Relaxed structures: Pm-3m YZn(100) on Fm-3m LaN(100)

9 cells of YZn(100) on 8 of LaN(100), with [001] along [001]; the film is strained by −0.7% and −0.7% in the plane and +0.7% along its normal. The learned potential PET-MAD placed the film on the substrate, for up to three pairs of terminations. DFT then relaxed up to 6 Å on each side of the interface, with the rest of the substrate held and the rest of the film rigid, and the same atoms of each slab alone.

The interface (72 La, 72 N, 36 Y and 36 Zn atoms), relaxed in r2SCAN+rVV10:
216
Lattice="7.4812 7.4812 0 -7.4812 7.4812 0 0 0 50.4" pbc="T T F"
La 0.002 0.002 7.416
La -3.738 3.743 7.416
La 0.002 3.743 7.416
La 3.743 3.743 7.416
La -3.738 7.484 7.416
La 0.002 7.484 7.416
La 3.743 7.484 7.416
La 0.002 11.224 7.416
N -1.877 5.598 7.509
N 1.864 5.598 7.509
N -5.617 9.339 7.509
N -1.877 9.339 7.509
N 1.864 9.339 7.509
N 5.604 9.339 7.509
N -1.877 13.079 7.509
N 1.864 13.079 7.509
N -0.004 0.003 9.861
La -1.868 1.871 9.943
N -3.744 3.743 9.861
N -0.004 3.743 9.861
N 3.737 3.743 9.861
La -5.608 5.611 9.943
La -1.867 5.611 9.943
La 1.873 5.611 9.943
N -3.744 7.484 9.861
N -0.004 7.484 9.861
N 3.737 7.484 9.861
La -5.608 9.352 9.943
La -1.868 9.352 9.943
La 1.873 9.352 9.943
N -0.004 11.225 9.861
La -1.867 13.092 9.943
La 0 0 12.537
N -1.87 1.87 12.537
N 1.87 1.87 12.537
La -3.741 3.741 12.537
La 0 3.741 12.537
La 3.741 3.741 12.537
N -5.611 5.611 12.537
N -1.87 5.611 12.537
N 1.87 5.611 12.537
N 5.611 5.611 12.537
La -3.741 7.481 12.537
La 0 7.481 12.537
La 3.741 7.481 12.537
N -1.87 9.351 12.537
N 1.87 9.351 12.537
La 0 11.222 12.537
N 0 0 15.182
La -1.87 1.87 15.182
La 1.87 1.87 15.182
N -3.741 3.741 15.182
N 0 3.741 15.182
N 3.741 3.741 15.182
La -5.611 5.611 15.182
La -1.87 5.611 15.182
La 1.87 5.611 15.182
La 5.611 5.611 15.182
N -3.741 7.481 15.182
N 0 7.481 15.182
N 3.741 7.481 15.182
La -1.87 9.351 15.182
La 1.87 9.351 15.182
N 0 11.222 15.182
La 0 0 17.827
N -1.87 1.87 17.827
N 1.87 1.87 17.827
La -3.741 3.741 17.827
La 0 3.741 17.827
La 3.741 3.741 17.827
N -5.611 5.611 17.827
N -1.87 5.611 17.827
N 1.87 5.611 17.827
N 5.611 5.611 17.827
La -3.741 7.481 17.827
La 0 7.481 17.827
La 3.741 7.481 17.827
N -1.87 9.351 17.827
N 1.87 9.351 17.827
La 0 11.222 17.827
N 0 0 20.472
La -1.87 1.87 20.472
La 1.87 1.87 20.472
N -3.741 3.741 20.472
N 0 3.741 20.472
N 3.741 3.741 20.472
La -5.611 5.611 20.472
La -1.87 5.611 20.472
La 1.87 5.611 20.472
La 5.611 5.611 20.472
N -3.741 7.481 20.472
N 0 7.481 20.472
N 3.741 7.481 20.472
La -1.87 9.351 20.472
La 1.87 9.351 20.472
N 0 11.222 20.472
La 0 0 23.117
N -1.87 1.87 23.117
N 1.87 1.87 23.117
La -3.741 3.741 23.117
La 0 3.741 23.117
La 3.741 3.741 23.117
N -5.611 5.611 23.117
N -1.87 5.611 23.117
N 1.87 5.611 23.117
N 5.611 5.611 23.117
La -3.741 7.481 23.117
La 0 7.481 23.117
La 3.741 7.481 23.117
N -1.87 9.351 23.117
N 1.87 9.351 23.117
La 0 11.222 23.117
La 1.87 5.609 25.676
La -5.611 9.302 25.742
La -1.877 9.324 25.744
La 5.617 9.324 25.743
N 0.025 3.771 25.795
N 3.716 3.77 25.797
La -1.885 5.617 25.751
N -3.757 7.453 25.845
La 1.87 9.359 25.764
N -0.009 11.208 25.835
N 3.749 11.208 25.835
La -1.856 13.097 25.751
La 1.87 13.083 25.764
N 0.017 14.934 25.845
N 0.026 7.473 25.858
N 3.715 7.472 25.858
N -1.765 1.787 28.222
N 1.87 1.937 28.208
La -0.001 3.717 28.249
N -1.793 5.622 28.226
N 5.533 5.622 28.226
N -1.976 9.269 28.224
La -3.727 3.732 28.326
La -0.012 7.488 28.341
La 3.753 7.488 28.342
N 1.871 9.378 28.28
La -3.742 11.198 28.253
La -0.013 11.214 28.326
N 1.871 13.036 28.341
La -3.755 7.444 28.402
La 0.015 14.924 28.4
N 1.87 5.625 28.71
Zn -1.726 1.789 30.214
Zn 1.862 2.146 30.185
Zn -1.628 5.511 30.23
Zn 5.37 5.514 30.231
Zn -2.01 9.274 30.215
Zn 1.871 9.382 30.327
Zn 1.871 12.937 30.398
Y 1.869 5.587 30.861
Zn -3.207 3.575 31.263
Zn -0.525 11.059 31.262
Y -0.583 3.494 32.415
Y -0.355 8.336 32.448
Y 4.101 8.332 32.446
Y -3.147 10.982 32.419
Y -3.188 6.206 32.526
Y -0.542 13.691 32.523
Y -5.603 8.575 32.737
Y 1.875 11.095 32.759
Zn -2.998 3.533 34.153
Zn 1.875 3.735 34.214
Zn -0.732 11.017 34.154
Zn -0.715 1.122 34.299
Zn -0.577 5.966 34.308
Zn 4.33 5.968 34.311
Zn -3.014 8.603 34.299
Zn -5.606 6.071 34.421
Zn 1.874 8.495 34.438
Y -0.618 3.557 36.068
Y -3.112 6.05 36.068
Y 1.875 6.05 36.068
Y -5.606 8.544 36.068
Y -0.618 8.544 36.068
Y 4.369 8.544 36.068
Y -3.112 11.038 36.068
Y 1.875 11.038 36.068
Y -0.618 13.531 36.068
Zn -0.618 1.063 37.857
Zn -3.112 3.557 37.857
Zn 1.875 3.557 37.857
Zn -5.606 6.05 37.857
Zn -0.618 6.05 37.857
Zn 4.369 6.05 37.857
Zn -3.112 8.544 37.857
Zn 1.875 8.544 37.857
Zn -0.618 11.038 37.857
Y -0.618 3.555 39.625
Y -3.112 6.048 39.625
Y 1.876 6.048 39.625
Y -5.605 8.542 39.625
Y -0.618 8.542 39.625
Y 4.37 8.542 39.625
Y -3.112 11.036 39.625
Y 1.876 11.036 39.625
Y -0.618 13.53 39.625
Zn -0.618 1.061 41.475
Zn -3.112 3.555 41.475
Zn 1.876 3.555 41.475
Zn -5.606 6.049 41.475
Zn -0.618 6.049 41.475
Zn 4.37 6.049 41.475
Zn -3.112 8.542 41.475
Zn 1.876 8.542 41.475
Zn -0.618 11.036 41.475
Y -0.618 3.549 43.128
Y -3.112 6.043 43.128
Y 1.876 6.043 43.128
Y -5.606 8.537 43.128
Y -0.618 8.537 43.128
Y 4.369 8.537 43.128
Y -3.112 11.03 43.128
Y 1.875 11.03 43.128
Y -0.618 13.524 43.128

The strained slab of Pm-3m YZn(100) alone (36 Y and 36 Zn atoms), relaxed in r2SCAN+rVV10:
72
Lattice="7.4812 7.4812 0 -7.4812 7.4812 0 0 0 25.6" pbc="T T F"
Zn -0.615 0.989 6.57
Zn -3.103 3.476 6.568
Zn 1.852 3.459 6.566
Zn -0.631 5.94 6.562
Zn -5.605 5.982 6.569
Zn 4.374 5.981 6.562
Zn -3.143 8.448 6.562
Zn 1.892 8.468 6.56
Zn -0.613 10.972 6.558
Y -0.623 3.473 8.295
Y -3.115 5.968 8.287
Y 1.872 5.968 8.272
Y -5.611 8.463 8.294
Y -0.622 8.461 8.261
Y 4.368 8.463 8.286
Y -3.115 10.955 8.269
Y 1.873 10.957 8.278
Y -0.621 13.451 8.283
Zn -0.624 0.979 10.104
Zn -3.119 3.475 10.101
Zn 1.878 3.481 10.098
Zn -5.61 5.966 10.1
Zn -0.618 5.976 10.095
Zn 4.363 5.965 10.094
Zn -3.108 8.467 10.094
Zn 1.866 8.462 10.091
Zn -0.624 10.951 10.091
Y -0.622 3.475 11.881
Y -3.116 5.969 11.881
Y 1.872 5.969 11.881
Y -5.609 8.463 11.881
Y -0.622 8.463 11.881
Y 4.366 8.463 11.881
Y -3.116 10.957 11.881
Y 1.872 10.957 11.881
Y -0.622 13.45 11.881
Zn -0.622 0.982 13.67
Zn -3.116 3.475 13.67
Zn 1.872 3.475 13.67
Zn -5.609 5.969 13.67
Zn -0.622 5.969 13.67
Zn 4.366 5.969 13.67
Zn -3.116 8.463 13.67
Zn 1.872 8.463 13.67
Zn -0.622 10.957 13.67
Y -0.621 3.474 15.438
Y -3.115 5.967 15.438
Y 1.872 5.967 15.438
Y -5.609 8.461 15.438
Y -0.622 8.461 15.438
Y 4.366 8.461 15.438
Y -3.115 10.955 15.438
Y 1.872 10.955 15.438
Y -0.622 13.448 15.438
Zn -0.622 0.98 17.289
Zn -3.115 3.474 17.289
Zn 1.872 3.474 17.289
Zn -5.609 5.968 17.289
Zn -0.621 5.968 17.289
Zn 4.366 5.968 17.289
Zn -3.115 8.461 17.289
Zn 1.872 8.461 17.289
Zn -0.621 10.955 17.289
Y -0.622 3.468 18.941
Y -3.115 5.962 18.941
Y 1.872 5.962 18.941
Y -5.609 8.456 18.941
Y -0.622 8.456 18.941
Y 4.366 8.456 18.941
Y -3.115 10.949 18.941
Y 1.872 10.949 18.941
Y -0.622 13.443 18.941

The interface (72 La, 72 N, 36 Y and 36 Zn atoms), relaxed in r2SCAN+rVV10:
216
Lattice="7.4812 7.4812 0 -7.4812 7.4812 0 0 0 50.4" pbc="T T F"
La 0.002 0.002 7.149
La -3.738 3.743 7.149
La 0.002 3.743 7.149
La 3.743 3.743 7.149
La -3.738 7.484 7.149
La 0.002 7.484 7.149
La 3.743 7.484 7.149
La 0.002 11.224 7.149
N -1.877 5.598 7.242
N 1.864 5.598 7.242
N -5.617 9.339 7.242
N -1.877 9.339 7.242
N 1.864 9.339 7.242
N 5.604 9.339 7.242
N -1.877 13.079 7.242
N 1.864 13.079 7.242
N -0.004 0.003 9.594
N -3.744 3.743 9.594
N -0.004 3.743 9.594
N 3.737 3.743 9.594
N -3.744 7.484 9.594
N -0.004 7.484 9.594
N 3.737 7.484 9.594
N -0.004 11.225 9.594
La -1.868 1.871 9.675
La -5.608 5.611 9.675
La -1.867 5.611 9.675
La 1.873 5.611 9.675
La -5.608 9.352 9.675
La -1.868 9.352 9.675
La 1.873 9.352 9.675
La -1.867 13.092 9.675
La 0 0 12.27
N -1.87 1.87 12.27
N 1.87 1.87 12.27
La -3.741 3.741 12.27
La 0 3.741 12.27
La 3.741 3.741 12.27
N -5.611 5.611 12.27
N -1.87 5.611 12.27
N 1.87 5.611 12.27
N 5.611 5.611 12.27
La -3.741 7.481 12.27
La 0 7.481 12.27
La 3.741 7.481 12.27
N -1.87 9.351 12.27
N 1.87 9.351 12.27
La 0 11.222 12.27
N 0 0 14.915
La -1.87 1.87 14.915
La 1.87 1.87 14.915
N -3.741 3.741 14.915
N 0 3.741 14.915
N 3.741 3.741 14.915
La -5.611 5.611 14.915
La -1.87 5.611 14.915
La 1.87 5.611 14.915
La 5.611 5.611 14.915
N -3.741 7.481 14.915
N 0 7.481 14.915
N 3.741 7.481 14.915
La -1.87 9.351 14.915
La 1.87 9.351 14.915
N 0 11.222 14.915
La 0 0 17.56
N -1.87 1.87 17.56
N 1.87 1.87 17.56
La -3.741 3.741 17.56
La 0 3.741 17.56
La 3.741 3.741 17.56
N -5.611 5.611 17.56
N -1.87 5.611 17.56
N 1.87 5.611 17.56
N 5.611 5.611 17.56
La -3.741 7.481 17.56
La 0 7.481 17.56
La 3.741 7.481 17.56
N -1.87 9.351 17.56
N 1.87 9.351 17.56
La 0 11.222 17.56
N 0 0 20.205
La -1.87 1.87 20.205
La 1.87 1.87 20.205
N -3.741 3.741 20.205
N 0 3.741 20.205
N 3.741 3.741 20.205
La -5.611 5.611 20.205
La -1.87 5.611 20.205
La 1.87 5.611 20.205
La 5.611 5.611 20.205
N -3.741 7.481 20.205
N 0 7.481 20.205
N 3.741 7.481 20.205
La -1.87 9.351 20.205
La 1.87 9.351 20.205
N 0 11.222 20.205
La 0 0 22.85
N -1.87 1.87 22.85
N 1.87 1.87 22.85
La -3.741 3.741 22.85
La 0 3.741 22.85
La 3.741 3.741 22.85
N -5.611 5.611 22.85
N -1.87 5.611 22.85
N 1.87 5.611 22.85
N 5.611 5.611 22.85
La -3.741 7.481 22.85
La 0 7.481 22.85
La 3.741 7.481 22.85
N -1.87 9.351 22.85
N 1.87 9.351 22.85
La 0 11.222 22.85
La -1.872 1.874 25.445
La -1.885 5.614 25.429
La 1.87 5.591 25.391
La -5.611 9.326 25.404
La -1.869 9.355 25.445
La 1.87 9.381 25.383
La -1.856 13.094 25.429
La -5.611 5.628 25.478
N -0.006 7.524 25.549
N 3.745 7.525 25.548
N -0.009 3.697 25.596
N -3.741 3.763 25.632
N -3.731 7.485 25.643
N 7.471 7.485 25.642
N -3.732 11.177 25.596
N -0.001 11.244 25.632
N 1.871 5.6 27.815
La 0.083 7.439 27.938
La 3.657 7.44 27.935
La 0.067 3.755 27.987
La 3.671 3.754 27.99
La -3.726 3.751 28.07
La -3.699 7.517 28.096
La 7.44 7.516 28.094
La -0.017 11.23 28.07
N -5.611 5.621 28.205
N -1.844 9.361 28.246
N 5.586 9.362 28.237
N -1.717 5.63 28.337
N 5.458 5.628 28.332
N 1.869 1.917 28.5
N 1.87 9.295 28.477
Y -5.614 5.667 30.391
Y -1.393 5.627 30.531
Y 5.134 5.63 30.526
Y -1.664 9.355 30.465
Y 5.405 9.359 30.456
Y 1.865 1.991 30.748
Y 1.872 9.043 30.685
Zn -3.515 7.45 31.671
Zn 7.249 7.461 31.676
Y -3.551 4.421 32.471
Y -0.192 11.916 32.472
Zn -0.508 2.899 32.634
Zn -0.401 7.597 32.619
Zn 4.173 7.607 32.627
Zn -3.258 10.478 32.566
Zn 1.879 4.77 32.731
Zn -5.61 7.097 33.032
Zn 1.866 9.992 33.408
Y 1.888 2.412 34.605
Y -0.588 4.987 34.639
Y 1.876 7.348 34.635
Y -3.084 7.437 34.628
Y 6.836 7.45 34.632
Y 4.343 4.995 34.655
Y -0.733 9.835 34.803
Y 4.472 9.836 34.811
Y 1.872 12.434 34.971
Zn -0.618 2.425 36.459
Zn -3.112 4.919 36.459
Zn 1.875 4.919 36.459
Zn -5.606 7.413 36.459
Zn -0.618 7.413 36.459
Zn 4.369 7.413 36.459
Zn -3.112 9.906 36.459
Zn 1.875 9.906 36.459
Zn -0.618 12.4 36.459
Y 1.875 2.425 38.248
Y -0.618 4.919 38.248
Y 4.369 4.919 38.248
Y -3.112 7.413 38.248
Y 1.875 7.413 38.248
Y 6.863 7.413 38.248
Y -0.618 9.906 38.248
Y 4.369 9.906 38.248
Y 1.875 12.4 38.248
Zn -0.616 2.427 40.026
Zn -3.11 4.921 40.026
Zn 1.878 4.921 40.026
Zn -5.603 7.415 40.026
Zn -0.616 7.415 40.026
Zn 4.372 7.415 40.026
Zn -3.109 9.908 40.026
Zn 1.878 9.908 40.026
Zn -0.616 12.402 40.026
Y 1.874 2.42 41.828
Y -0.619 4.914 41.828
Y 4.368 4.914 41.828
Y -3.113 7.407 41.828
Y 1.874 7.407 41.828
Y 6.862 7.407 41.828
Y -0.619 9.901 41.828
Y 4.368 9.901 41.828
Y 1.874 12.395 41.828
Zn -0.617 2.421 43.456
Zn -3.111 4.914 43.456
Zn 1.877 4.914 43.456
Zn -5.604 7.408 43.456
Zn -0.617 7.408 43.456
Zn 4.371 7.408 43.456
Zn -3.111 9.902 43.456
Zn 1.877 9.902 43.456
Zn -0.617 12.396 43.456

The strained slab of Pm-3m YZn(100) alone (36 Y and 36 Zn atoms), relaxed in r2SCAN+rVV10:
72
Lattice="7.4812 7.4812 0 -7.4812 7.4812 0 0 0 25.6" pbc="T T F"
Y 1.871 2.465 6.724
Y -0.622 4.959 6.724
Y 4.364 4.959 6.724
Y -3.115 7.454 6.723
Y 1.871 7.454 6.724
Y 6.859 7.452 6.724
Y -0.621 9.948 6.724
Y 4.365 9.947 6.724
Y 1.873 12.441 6.724
Zn -0.622 2.466 8.363
Zn -3.115 4.96 8.363
Zn 1.872 4.96 8.364
Zn -5.609 7.453 8.362
Zn -0.622 7.453 8.364
Zn 4.365 7.453 8.364
Zn -3.116 9.947 8.363
Zn 1.872 9.947 8.364
Zn -0.622 12.441 8.363
Y 1.872 2.468 10.179
Y -0.623 4.961 10.179
Y 4.367 4.96 10.179
Y -3.118 7.453 10.178
Y 1.872 7.453 10.179
Y 6.86 7.455 10.178
Y -0.622 9.945 10.179
Y 4.365 9.948 10.179
Y 1.87 12.44 10.178
Zn -0.623 2.467 11.942
Zn -3.116 4.96 11.942
Zn 1.871 4.96 11.942
Zn -5.61 7.454 11.942
Zn -0.623 7.454 11.942
Zn 4.365 7.454 11.942
Zn -3.116 9.948 11.942
Zn 1.871 9.948 11.942
Zn -0.623 12.442 11.942
Y 1.871 2.467 13.732
Y -0.623 4.96 13.732
Y 4.365 4.96 13.732
Y -3.116 7.454 13.732
Y 1.871 7.454 13.732
Y 6.859 7.454 13.732
Y -0.623 9.948 13.732
Y 4.365 9.948 13.732
Y 1.871 12.442 13.732
Zn -0.62 2.469 15.51
Zn -3.114 4.962 15.51
Zn 1.874 4.962 15.51
Zn -5.607 7.456 15.51
Zn -0.62 7.456 15.51
Zn 4.367 7.456 15.51
Zn -3.114 9.95 15.51
Zn 1.874 9.95 15.51
Zn -0.62 12.444 15.51
Y 1.87 2.461 17.311
Y -0.624 4.955 17.311
Y 4.364 4.955 17.311
Y -3.117 7.449 17.311
Y 1.87 7.449 17.311
Y 6.858 7.449 17.311
Y -0.624 9.943 17.311
Y 4.364 9.943 17.311
Y 1.87 12.436 17.311
Zn -0.621 2.462 18.94
Zn -3.115 4.956 18.94
Zn 1.873 4.956 18.94
Zn -5.608 7.45 18.94
Zn -0.621 7.45 18.94
Zn 4.367 7.45 18.94
Zn -3.115 9.943 18.94
Zn 1.873 9.943 18.94
Zn -0.621 12.437 18.94
